Relaxed crystal structures

Ni5Pd (Cmmm), relaxed in r2SCAN:
{"group": "Cmmm", "cell": {"a": 3.57, "b": 10.667, "c": 3.571}, "sites": [["Ni", "2a", 0, 0, 0], ["Ni", "4i", 0, 0.3283, 0], ["Ni", "4j", 0, 0.172, 0.5], ["Pd", "2c", 0.5, 0, 0.5]]}

Fe3Sn2 (R-3m), relaxed in PBEsol:
{"group": "R-3m", "cell": {"a": 5.246, "c": 19.438}, "sites": [["Fe", "18h", 0.1599, 0.8401, 0.4471], ["Sn", "6c", 0, 0, 0.1048], ["Sn", "6c", 0, 0, 0.3309]]}
